W2Ta2Si7Ge (I4mm)

W2Ta2Si7Ge was derived from WMoGe4 (P4/mmm; itself a constructed crystal) by replacing 87.5% of the Ge by Si in an ordered pattern, then replacing Mo by Ta.

Structure relaxed by r2SCAN in our DFT code. Relaxed separately: the hybrid HSE06 (our DFT code) and PBEsol (our DFT code).

Computing times, on virtual CPUs of a shared AMD EPYC server
Method | k-points | One run
r2SCAN (our DFT code) | 8×8×8 | 95 s on 1 CPU
PBEsol (our DFT code) | 8×8×8 | 58 s on 1 CPU
MS-PBEl (VASP) | 8×8×8 | not given
r2SCAN+SOC (our DFT code) | 8×8×8 | 1.8 min on 2 CPUs
HSE06 (our DFT code) | 8×8×8 | 77 s on 12 CPUs
HSEsol (our DFT code) | 8×8×8 | 2.2 min on 12 CPUs
One run is the wall time to compute the 12-atom cell from scratch, at fixed geometry with those k-points, plus any analysis of its bands, orbitals and charges, which differs between methods.

HSE06 tends to make a metal's bands too wide and its moments too large, so a GGA is often nearer to measurement. The density of states is a broadened average over interpolated bands, and can be 20% or more from the value at the Fermi level itself.

The crystal is tetragonal (I4mm). Its primitive cell in fractional coordinates:
a, b, c = 4.595, 4.595, 8.657 Å; α, β, γ = 105.39°, 105.39°, 90°
Si 0.1656 0.1656 0.3313
Si 0.3352 0.3352 0.6703
Si 0.8369 0.8369 0.6737
Si 0.0801 0.5801 0.1602
Si 0.5801 0.0801 0.1602
Si 0.4182 0.9182 0.8364
Si 0.9182 0.4182 0.8364
Ge 0.6649 0.6649 0.3297
Ta 0.2511 0.7511 0.5023
Ta 0.7511 0.2511 0.5023
W 0.0002 0.0002 0.0004
W 0.4984 0.4984 0.9968

At 0 K, r2SCAN finds no imaginary vibration at the zone centre.

Formation energy (eV/atom): r2SCAN gives −0.299, HSE06 gives −0.362, PBEsol gives −0.439
Volume per atom (Å³): r2SCAN gives 14.12, HSE06 gives 14.08, PBEsol gives 14.03
Bulk modulus (GPa): PBEsol gives 208
Density of states within 0.4 eV of E_F (states/eV per atom): r2SCAN gives 0.21, HSE06 gives 0.18, PBEsol gives 0.23
Shear modulus (GPa): PBEsol gives 174
Debye temperature from elasticity (K): PBEsol gives 571

It has no band gap in r2SCAN, and the states at the Fermi level are mainly Ta d and W d. It has none in HSE06 or HSEsol either. Local-orbital optB88-vdW in the program CP2K disagrees on the formation energy, giving −0.149 eV/atom.